Relaxed crystal structures

SrPr4Sn15 (P4/mmm), relaxed in r2SCAN:
{"group": "P4/mmm", "cell": {"a": 4.78, "c": 24.051}, "sites": [["Sr", "1a", 0, 0, 0], ["Pr", "2g", 0, 0, 0.2027], ["Pr", "2g", 0, 0, 0.4007], ["Sn", "1c", 0.5, 0.5, 0], ["Sn", "2e", 0, 0.5, 0.5], ["Sn", "2h", 0.5, 0.5, 0.2007], ["Sn", "2h", 0.5, 0.5, 0.4006], ["Sn", "4i", 0, 0.5, 0.1018], ["Sn", "4i", 0, 0.5, 0.3013]]}

SrPr4Sn15C (P4/mmm), no spin, relaxed in r2SCAN:
{"group": "P4/mmm", "cell": {"a": 4.779, "c": 24.341}, "sites": [["Sr", "1a", 0, 0, 0], ["Pr", "2g", 0, 0, 0.1999], ["Pr", "2g", 0, 0, 0.3948], ["Sn", "1c", 0.5, 0.5, 0], ["Sn", "2e", 0, 0.5, 0.5], ["Sn", "2h", 0.5, 0.5, 0.2011], ["Sn", "2h", 0.5, 0.5, 0.4089], ["Sn", "4i", 0, 0.5, 0.1004], ["Sn", "4i", 0, 0.5, 0.2978], ["C", "1b", 0, 0, 0.5]]}

SrLa4Sn15 (P4/mmm), no spin, relaxed in r2SCAN:
{"group": "P4/mmm", "cell": {"a": 4.801, "c": 24.108}, "sites": [["Sr", "1a", 0, 0, 0], ["La", "2g", 0, 0, 0.2022], ["La", "2g", 0, 0, 0.4004], ["Sn", "1c", 0.5, 0.5, 0], ["Sn", "2e", 0, 0.5, 0.5], ["Sn", "2h", 0.5, 0.5, 0.2003], ["Sn", "2h", 0.5, 0.5, 0.4005], ["Sn", "4i", 0, 0.5, 0.101], ["Sn", "4i", 0, 0.5, 0.3009]]}

SrLa4Sn15C (P4/mmm), no spin, relaxed in r2SCAN:
{"group": "P4/mmm", "cell": {"a": 4.797, "c": 24.468}, "sites": [["Sr", "1a", 0, 0, 0], ["La", "2g", 0, 0, 0.1991], ["La", "2g", 0, 0, 0.3964], ["Sn", "1c", 0.5, 0.5, 0], ["Sn", "2e", 0, 0.5, 0.5], ["Sn", "2h", 0.5, 0.5, 0.2018], ["Sn", "2h", 0.5, 0.5, 0.4119], ["Sn", "4i", 0, 0.5, 0.0995], ["Sn", "4i", 0, 0.5, 0.2977], ["C", "1b", 0, 0, 0.5]]}

SrPr4Sn15 (P4/mmm), relaxed in OFR2:
{"group": "P4/mmm", "cell": {"a": 4.731, "c": 23.797}, "sites": [["Sr", "1a", 0, 0, 0], ["Pr", "2g", 0, 0, 0.2028], ["Pr", "2g", 0, 0, 0.4007], ["Sn", "1c", 0.5, 0.5, 0], ["Sn", "2e", 0, 0.5, 0.5], ["Sn", "2h", 0.5, 0.5, 0.2008], ["Sn", "2h", 0.5, 0.5, 0.4006], ["Sn", "4i", 0, 0.5, 0.1018], ["Sn", "4i", 0, 0.5, 0.3013]]}
